Relaxed surfaces of MgPa2O6 (Immm)

Miller indices refer to the conventional cell with roughly a = 3.8 Å, b = 11.3 Å, c = 5.3 Å. A slab's termination, or an adsorbate's site, needn't be the most stable one. Unless it was free, the lattice is the bulk crystal's, which may come from another functional.

A (101) slab (4 Mg, 24 O and 8 Pa atoms), relaxed in r2SCAN with the first 18 atoms held:
36
Lattice="6.4328 0 0 -3.164 5.6008 0 0 0 26.2895" pbc="T T F"
O 4.328 0.116 10.828
O -2.028 3.825 10.828
O 1.133 1.941 10.854
Pa 2.162 0.135 11.606
Pa -0.946 1.949 11.606
Mg 2.242 3.842 11.606
O 0.083 0.143 12.358
O 3.321 1.968 12.383
O 0.08 3.859 12.383
O 2.257 0.146 13.907
O -0.983 2.037 13.907
O 2.254 3.862 13.932
Mg 0.095 0.162 14.684
Pa 3.283 2.056 14.684
Pa 0.175 3.87 14.684
O 1.205 2.064 15.436
O 4.365 0.179 15.461
O -1.991 3.889 15.461
O 3.113 5.335 7.571
O 3.404 1.948 7.785
O 0.022 3.922 7.785
Pa 4.343 0.023 8.511
Pa -2.116 3.793 8.511
Mg 1.232 2.112 8.817
O 2.102 0.116 9.294
O -0.933 1.887 9.294
O 2.239 3.836 9.395
O 0.098 0.168 16.895
O 3.27 2.117 16.996
O 0.235 3.889 16.996
Mg 1.105 1.893 17.472
Pa 4.453 0.212 17.778
Pa -2.006 3.981 17.778
O 2.315 0.083 18.504
O -1.067 2.056 18.504
O 2.493 4.271 18.719

A (031) slab (4 Mg, 24 O and 8 Pa atoms), relaxed in r2SCAN:
36
Lattice="3.798 0 0 1.899 9.6454 0 0 0 26.1317" pbc="T T F"
O 3.798 6.809 7.656
O 1.899 9.641 7.694
O 1.899 3.014 7.83
Pa 1.899 1.119 8.521
Pa 1.899 7.501 8.507
Mg 3.798 4.094 8.68
O 1.899 5.404 9.208
O 3.798 2.052 9.366
O 3.798 8.717 9.357
O 1.899 7.472 10.734
O 1.899 1.203 10.848
O 3.798 4.29 10.759
Pa 1.899 5.432 11.48
Mg 3.798 8.615 11.529
Pa 3.798 2.158 11.632
O 3.798 0.04 12.306
O 1.899 3.319 12.327
O 3.798 6.372 12.298
O 3.798 2.153 13.825
O 1.899 5.466 13.833
O 3.798 8.519 13.805
Pa 3.798 0.035 14.5
Mg 1.899 3.224 14.602
Pa 3.798 6.407 14.651
O 1.899 0.99 15.283
O 3.798 4.366 15.398
O 1.899 7.549 15.373
O 3.798 0.141 16.765
O 1.899 3.122 16.775
O 3.798 6.435 16.924
Mg 1.899 7.745 17.452
Pa 1.899 1.074 17.611
Pa 3.798 4.337 17.624
O 3.798 8.825 18.301
O 3.798 2.197 18.437
O 1.899 5.03 18.476

A (100) slab (6 Mg, 36 O and 12 Pa atoms), relaxed in r2SCAN:
54
Lattice="5.2564 0 0 0 11.1116 0 0 0 24.9949" pbc="T T F"
O 3.533 11.104 7
O 0.973 3.046 7.594
O 0.973 8.05 7.594
Pa 2.571 1.747 7.826
Pa 2.571 9.349 7.826
O 3.606 3.736 7.984
O 3.606 7.36 7.984
O 1.286 11.104 8.077
Mg 2.888 5.548 8.269
O 1.118 5.548 9.014
O 4.042 1.635 9.469
Pa 0.02 3.675 9.473
Pa 0.02 7.42 9.473
O 4.042 9.461 9.469
O 1.457 1.88 9.808
O 1.457 9.215 9.808
Mg 0.122 11.104 9.806
O 3.991 5.548 9.953
O 1.454 3.871 11.412
O 1.454 7.225 11.412
O 4.169 3.401 11.488
O 4.169 7.695 11.488
O 4.043 11.104 11.49
Pa 2.769 1.778 11.591
Mg 2.684 5.548 11.615
Pa 2.769 9.318 11.591
O 1.455 11.104 11.756
O 4.084 5.548 13.18
Pa 0.141 3.762 13.345
Pa 0.141 7.334 13.345
Mg 0.056 11.104 13.32
O 1.541 2.14 13.447
O 1.415 5.548 13.446
O 1.541 8.956 13.447
O 4.082 1.669 13.524
O 4.082 9.426 13.524
O 1.363 11.104 14.983
O 4.086 3.66 15.128
Mg 2.751 5.548 15.13
O 4.086 7.436 15.128
Pa 2.649 1.865 15.463
O 1.414 3.906 15.466
O 1.414 7.19 15.466
Pa 2.649 9.231 15.463
O 3.746 11.104 15.922
Mg 0.259 11.104 16.666
O 3.914 5.548 16.859
O 0.978 1.804 16.952
O 0.978 9.292 16.952
Pa 5.2 3.793 17.109
Pa 5.2 7.303 17.109
O 3.601 2.495 17.342
O 3.601 8.601 17.342
O 0.904 5.548 17.936

A (101) slab (3 Mg, 18 O and 6 Pa atoms), relaxed in r2SCAN with the first 9 atoms held:
27
Lattice="6.4328 0 0 -3.164 5.6008 0 0 0 23.211" pbc="T T F"
O 4.328 0.116 10.828
O -2.028 3.825 10.828
O 1.133 1.941 10.854
Pa 2.162 0.135 11.606
Pa -0.946 1.949 11.606
Mg 2.242 3.842 11.606
O 0.083 0.143 12.358
O 3.321 1.968 12.383
O 0.08 3.859 12.383
O 3.115 5.338 7.574
O 3.406 1.947 7.784
O 0.02 3.923 7.784
Pa 4.343 0.024 8.512
Pa -2.115 3.793 8.512
Mg 1.232 2.111 8.817
O 2.104 0.116 9.295
O -0.934 1.889 9.295
O 2.238 3.835 9.392
O 2.247 3.849 13.819
O 2.15 0.195 13.916
O -0.888 1.967 13.916
Mg 3.253 5.574 14.394
Pa 3.306 2.06 14.7
Pa 0.167 3.891 14.7
O 4.243 0.137 15.427
O -1.968 3.762 15.427
O 1.369 2.346 15.637

A (101) slab with CO added as an adsorbate (1 C, 3 Mg, 19 O and 6 Pa atoms), relaxed in r2SCAN with the first 15 atoms held:
29
Lattice="6.4328 0 0 -3.164 5.6008 0 0 0 23.211" pbc="T T F"
O 3.115 5.338 6.324
O 3.406 1.947 6.534
O 0.02 3.923 6.534
Pa 4.343 0.024 7.262
Pa -2.115 3.793 7.262
Mg 1.232 2.111 7.567
O 2.104 0.116 8.045
O -0.934 1.889 8.045
O 2.238 3.835 8.142
O 4.328 0.116 9.578
O 1.133 1.941 9.604
O -2.028 3.825 9.578
Pa 2.162 0.135 10.356
Pa -0.946 1.949 10.356
Mg 2.242 3.842 10.356
O 0.048 0.084 10.973
O 3.355 1.938 11.193
O 0.038 3.875 11.193
O 2.278 3.901 12.648
O 2.058 0.182 12.658
O -0.854 1.881 12.657
Mg 0.025 0.039 13.042
Pa 3.293 2.032 13.493
Pa 0.148 3.866 13.493
O 4.006 0.156 14.319
O -1.834 3.566 14.32
O 1.395 2.39 14.462
C 0.099 0.178 15.344
O 0.107 0.204 16.468

A (101) slab with CO added as an adsorbate (1 C, 3 Mg, 19 O and 6 Pa atoms), relaxed in r2SCAN with the first 15 atoms held:
29
Lattice="6.4328 0 0 -3.164 5.6008 0 0 0 23.211" pbc="T T F"
O 3.115 5.338 6.324
O 3.406 1.947 6.534
O 0.02 3.923 6.534
Pa 4.343 0.024 7.262
Pa -2.115 3.793 7.262
Mg 1.232 2.111 7.567
O 2.104 0.116 8.045
O -0.934 1.889 8.045
O 2.238 3.835 8.142
O 4.328 0.116 9.578
O 1.133 1.941 9.604
O -2.028 3.825 9.578
Pa 2.162 0.135 10.356
Pa -0.946 1.949 10.356
Mg 2.242 3.842 10.356
O 0.051 0.085 11.006
O 3.411 1.896 11.187
O -0.009 3.902 11.179
O 2.222 3.775 12.506
O 2.076 0.249 12.693
O -0.802 1.927 12.687
Mg 3.232 5.527 13.077
Pa 0.162 3.857 13.443
Pa 3.296 2.027 13.485
O 4.273 0.083 14.123
O -1.996 3.763 14.134
O 1.382 2.412 14.467
C 3.48 2.066 16.31
O 3.439 2.209 17.425

A (101) slab (3 Mg, 18 O and 6 Pa atoms), relaxed in r2SCAN with the first 15 atoms held:
27
Lattice="6.4328 0 0 -3.164 5.6008 0 0 0 23.211" pbc="T T F"
O 3.115 5.338 6.324
O 3.406 1.947 6.534
O 0.02 3.923 6.534
Pa 4.343 0.024 7.262
Pa -2.115 3.793 7.262
Mg 1.232 2.111 7.567
O 2.104 0.116 8.045
O -0.934 1.889 8.045
O 2.238 3.835 8.142
O 4.328 0.116 9.578
O 1.133 1.941 9.604
O -2.028 3.825 9.578
Pa 2.162 0.135 10.356
Pa -0.946 1.949 10.356
Mg 2.242 3.842 10.356
O 0.048 0.082 10.992
O 3.402 1.907 11.19
O -0.013 3.9 11.19
O 2.221 3.805 12.521
O 2.058 0.244 12.682
O -0.8 1.912 12.682
Mg 3.236 5.544 13.069
Pa 3.283 2.03 13.467
Pa 0.153 3.857 13.467
O 4.214 0.109 14.156
O -1.977 3.723 14.155
O 1.407 2.411 14.463

A (101) slab (3 Mg, 18 O and 6 Pa atoms), relaxed in HSE06+D4 with the first 15 atoms held:
27
Lattice="6.4328 0 0 -3.164 5.6008 0 0 0 23.211" pbc="T T F"
O 3.115 5.338 6.324
O 3.406 1.947 6.534
O 0.02 3.923 6.534
Pa 4.343 0.024 7.262
Pa -2.115 3.793 7.262
Mg 1.232 2.111 7.567
O 2.104 0.116 8.045
O -0.934 1.889 8.045
O 2.238 3.835 8.142
O 4.328 0.116 9.578
O 1.133 1.941 9.604
O -2.028 3.825 9.578
Pa 2.162 0.135 10.356
Pa -0.946 1.949 10.356
Mg 2.242 3.842 10.356
O 0.055 0.094 10.965
O 3.407 1.897 11.178
O -0.024 3.899 11.178
O 2.222 3.808 12.472
O 2.052 0.246 12.636
O -0.795 1.908 12.636
Mg 3.236 5.545 13
Pa 3.28 2.034 13.412
Pa 0.158 3.857 13.412
O 4.188 0.109 14.088
O -1.965 3.7 14.088
O 1.414 2.423 14.394

A (101) slab with CO added as an adsorbate (1 C, 3 Mg, 19 O and 6 Pa atoms), relaxed in HSE06+D4 with the first 15 atoms held:
29
Lattice="6.4328 0 0 -3.164 5.6008 0 0 0 23.211" pbc="T T F"
O 3.115 5.338 6.324
O 3.406 1.947 6.534
O 0.02 3.923 6.534
Pa 4.343 0.024 7.262
Pa -2.115 3.793 7.262
Mg 1.232 2.111 7.567
O 2.104 0.116 8.045
O -0.934 1.889 8.045
O 2.238 3.835 8.142
O 4.328 0.116 9.578
O 1.133 1.941 9.604
O -2.028 3.825 9.578
Pa 2.162 0.135 10.356
Pa -0.946 1.949 10.356
Mg 2.242 3.842 10.356
O 0.055 0.094 10.943
O 3.371 1.918 11.187
O 0.012 3.879 11.187
O 2.045 0.196 12.615
O -0.835 1.877 12.615
O 2.27 3.889 12.57
Mg 0.013 0.021 12.983
Pa 3.287 2.032 13.434
Pa 0.152 3.861 13.434
O 4.004 0.151 14.231
O -1.838 3.56 14.231
O 1.41 2.415 14.4
C 0.101 0.174 15.293
O 0.117 0.203 16.412
